Relaxed crystal structures

Cs2MnF6 (Fm-3m), relaxed in r2SCAN+U+rVV10:
{"group": "Fm-3m", "cell": {"a": 8.818}, "sites": [["Cs", "8c", 0.25, 0.25, 0.25], ["Mn", "4a", 0, 0, 0], ["F", "24e", 0.2057, 0, 0]]}

AgMnF4 (P-1), relaxed in r2SCAN+U+rVV10:
{"group": "P-1", "cell": {"a": 5.397, "b": 4.715, "c": 3.135, "alpha": 105.47, "beta": 104.47, "gamma": 87.12}, "sites": [["Ag", "1h", 0.5, 0.5, 0.5], ["Mn", "1a", 0, 0, 0], ["F", "2i", 0.1119, 0.2559, 0.7091], ["F", "2i", -0.3164, 0.1648, -0.0786]]}

Rb3Mn2F9 (C2), relaxed in r2SCAN+U+rVV10:
{"group": "C2", "cell": {"a": 9.997, "b": 5.93, "c": 7.782, "beta": 114.13}, "sites": [["Rb", "2a", 0, 0, 0], ["Rb", "4c", 0.796, 0.0025, 0.3812], ["Mn", "4c", 0.3942, 0.008, 0.1707], ["F", "2a", 0.5, -0.0084, 0], ["F", "4c", 0.2622, 0.2179, 0.0075], ["F", "4c", 0.2794, -0.0071, 0.304], ["F", "4c", 0.5111, -0.2206, 0.3039], ["F", "4c", 0.5259, 0.2504, 0.31]]}

Rb3Mn2F9 (C2), relaxed in r2SCAN+U:
{"group": "C2", "cell": {"a": 10.059, "b": 6.006, "c": 7.856, "beta": 113.79}, "sites": [["Rb", "2a", 0, 0, 0], ["Rb", "4c", 0.797, 0.004, 0.3837], ["Mn", "4c", 0.3949, 0.009, 0.1695], ["F", "2a", 0.5, -0.0092, 0], ["F", "4c", 0.2638, 0.2132, 0.0069], ["F", "4c", 0.2802, -0.0068, 0.3012], ["F", "4c", 0.5103, -0.2175, 0.3011], ["F", "4c", 0.5252, 0.2494, 0.3077]]}

Rb3Mn2F9 (Cm), relaxed in r2SCAN+U+rVV10:
{"group": "Cm", "cell": {"a": 10.337, "b": 6.035, "c": 8.055, "beta": 116.34}, "sites": [["Rb", "2a", 0, 0, 0], ["Rb", "2a", 0.214, 0, 0.6404], ["Rb", "2a", 0.4466, 0, 0.3514], ["Mn", "2a", 0.6175, 0, 0.8318], ["Mn", "2a", 0.7306, 0, 0.2323], ["F", "2a", 0.5356, 0, 0.0619], ["F", "2a", 0.7231, 0, 0.6812], ["F", "2a", 0.9246, 0, 0.3487], ["F", "4b", 0.2027, 0.2319, 0.3281], ["F", "4b", 0.2398, 0.2904, 0.0093], ["F", "4b", 0.4906, 0.2171, 0.7023]]}

Rb3Mn2F9 (R-3m), relaxed in r2SCAN+U+rVV10:
{"group": "R-3m", "cell": {"a": 5.783, "c": 21.406}, "sites": [["Rb", "3a", 0, 0, 0], ["Rb", "6c", 0, 0, 0.2051], ["Mn", "6c", 0, 0, 0.3876], ["F", "9e", 0.5, 0, 0], ["F", "18h", 0.1583, 0.8417, 0.5657]]}
